Relaxed crystal structures

LaFeNi3Cu (P-6m2), relaxed in r2SCAN:
{"group": "P-6m2", "cell": {"a": 5.113, "c": 3.887}, "sites": [["La", "1a", 0, 0, 0], ["Fe", "1c", "1/3", "2/3", 0], ["Ni", "3k", 0.4997, 0.5003, 0.5], ["Cu", "1e", "2/3", "1/3", 0]]}

LaMnNi4 (P-6m2), relaxed in r2SCAN:
{"group": "P-6m2", "cell": {"a": 5.08, "c": 3.952}, "sites": [["La", "1a", 0, 0, 0], ["Mn", "1c", "1/3", "2/3", 0], ["Ni", "3k", 0.5043, 0.4957, 0.5], ["Ni", "1e", "2/3", "1/3", 0]]}

Mn2Ni2GaGe (P-6m2), relaxed in r2SCAN:
{"group": "P-6m2", "cell": {"a": 4.081, "c": 5.407}, "sites": [["Mn", "2g", 0, 0, 0.2474], ["Ni", "1c", "1/3", "2/3", 0], ["Ga", "1e", "2/3", "1/3", 0], ["Ni", "1f", "2/3", "1/3", 0.5], ["Ge", "1d", "1/3", "2/3", 0.5]]}

Mn4Ni3Cu3Si2 (P-6m2), relaxed in r2SCAN:
{"group": "P-6m2", "cell": {"a": 4.798, "c": 7.426}, "sites": [["Mn", "2h", "1/3", "2/3", 0.1943], ["Mn", "2i", "2/3", "1/3", 0.3216], ["Si", "2g", 0, 0, 0.262], ["Cu", "3j", 0.8311, 0.1689, 0], ["Ni", "3k", 0.1711, 0.8289, 0.5]]}

Mn4Ni3Be5 (P-6m2), relaxed in r2SCAN:
{"group": "P-6m2", "cell": {"a": 4.534, "c": 7.18}, "sites": [["Mn", "2h", "1/3", "2/3", 0.1876], ["Mn", "2i", "2/3", "1/3", 0.3127], ["Be", "2g", 0, 0, 0.2517], ["Be", "3j", 0.833, 0.167, 0], ["Ni", "3k", 0.168, 0.832, 0.5]]}

MnNiIr2 (P-6m2), relaxed in r2SCAN:
{"group": "P-6m2", "cell": {"a": 2.701, "c": 8.388}, "sites": [["Mn", "1c", "1/3", "2/3", 0], ["Ir", "2g", 0, 0, 0.2521], ["Ni", "1f", "2/3", "1/3", 0.5]]}

NiIr (P63/mmc), relaxed in r2SCAN:
{"group": "P6_3/mmc", "cell": {"a": 2.652, "c": 8.363}, "sites": [["Ni", "2c", "1/3", "2/3", 0.25], ["Ir", "2a", 0, 0, 0]]}

Mn4Ni3Be3Si2 (P-6m2), relaxed in r2SCAN:
{"group": "P-6m2", "cell": {"a": 4.625, "c": 7.334}, "sites": [["Mn", "2h", "1/3", "2/3", 0.1825], ["Mn", "2i", "2/3", "1/3", 0.3104], ["Si", "2g", 0, 0, 0.2531], ["Be", "3j", 0.8287, 0.1713, 0], ["Ni", "3k", 0.1706, 0.8294, 0.5]]}

Mn2Ni3Si (P63/mmc), relaxed in r2SCAN:
{"group": "P6_3/mmc", "cell": {"a": 4.761, "c": 7.285}, "sites": [["Mn", "4f", "1/3", "2/3", 0.0656], ["Ni", "6h", 0.8298, 0.6596, 0.25], ["Si", "2a", 0, 0, 0]]}

Mn4Ni3Cu3Al2 (P-6m2), relaxed in r2SCAN:
{"group": "P-6m2", "cell": {"a": 4.817, "c": 7.669}, "sites": [["Mn", "2h", "1/3", "2/3", 0.1916], ["Mn", "2i", "2/3", "1/3", 0.3259], ["Al", "2g", 0, 0, 0.2592], ["Cu", "3j", 0.8297, 0.1703, 0], ["Ni", "3k", 0.1733, 0.8267, 0.5]]}

Mn4Ni3Cu3Ge2 (P-6m2), relaxed in r2SCAN:
{"group": "P-6m2", "cell": {"a": 4.857, "c": 7.574}, "sites": [["Mn", "2h", "1/3", "2/3", 0.195], ["Mn", "2i", "2/3", "1/3", 0.3238], ["Ge", "2g", 0, 0, 0.2601], ["Cu", "3j", 0.8291, 0.1709, 0], ["Ni", "3k", 0.173, 0.827, 0.5]]}

Mn4Ni3Cu3Be2 (P-6m2), relaxed in r2SCAN:
{"group": "P-6m2", "cell": {"a": 4.736, "c": 7.22}, "sites": [["Mn", "2h", "1/3", "2/3", 0.1932], ["Mn", "2i", "2/3", "1/3", 0.3214], ["Be", "2g", 0, 0, 0.2591], ["Cu", "3j", 0.8331, 0.1669, 0], ["Ni", "3k", 0.1678, 0.8322, 0.5]]}

Mn2Ni2GeAs (P-6m2), relaxed in r2SCAN:
{"group": "P-6m2", "cell": {"a": 4.06, "c": 5.569}, "sites": [["Mn", "2g", 0, 0, 0.2523], ["Ni", "1c", "1/3", "2/3", 0], ["As", "1e", "2/3", "1/3", 0], ["Ni", "1f", "2/3", "1/3", 0.5], ["Ge", "1d", "1/3", "2/3", 0.5]]}

Mn4Ni3Cu3Si2 (P-6m2), relaxed in r2SCAN:
{"group": "P-6m2", "cell": {"a": 4.792, "c": 22.408}, "sites": [["Mn", "2g", 0, 0, 0.0652], ["Mn", "2h", "1/3", "2/3", 0.1072], ["Mn", "2h", "1/3", "2/3", 0.2254], ["Mn", "2i", "2/3", "1/3", 0.2663], ["Mn", "2i", "2/3", "1/3", 0.3977], ["Mn", "2g", 0, 0, 0.4407], ["Si", "2i", "2/3", "1/3", 0.0861], ["Si", "2g", 0, 0, 0.2471], ["Si", "2h", "1/3", "2/3", 0.4196], ["Cu", "3j", 0.4976, 0.5024, 0], ["Ni", "6n", 0.8338, 0.1662, 0.1664], ["Cu", "6n", 0.1666, 0.8334, 0.3329], ["Ni", "3k", 0.5033, 0.4967, 0.5]]}

Mn4Ni3Cu3Si2 (Amm2), relaxed in r2SCAN:
{"group": "Amm2", "cell": {"a": 7.407, "b": 4.791, "c": 8.329}, "sites": [["Mn", "4c", 0.1885, 0, 0], ["Mn", "4c", 0.3171, 0, 0.3319], ["Si", "4c", 0.2539, 0, 0.653], ["Ni", "2a", 0, 0, 0.4989], ["Cu", "4d", 0, 0.2466, 0.2533], ["Cu", "2b", 0.5, 0, 0.8365], ["Ni", "4e", 0.5, 0.2439, 0.0824]]}

Mn4Ni3Cu3Si2 (C2/m), relaxed in r2SCAN:
{"group": "C2/m", "cell": {"a": 8.301, "b": 4.789, "c": 7.948, "beta": 110.5}, "sites": [["Mn", "4i", 0.0633, 0, 0.1901], ["Mn", "4i", 0.4375, 0, 0.3167], ["Si", "4i", 0.7374, 0, 0.2531], ["Ni", "2b", 0, 0.5, 0], ["Cu", "4e", 0.25, 0.25, 0], ["Cu", "2c", 0, 0, 0.5], ["Ni", "4f", 0.25, 0.25, 0.5]]}
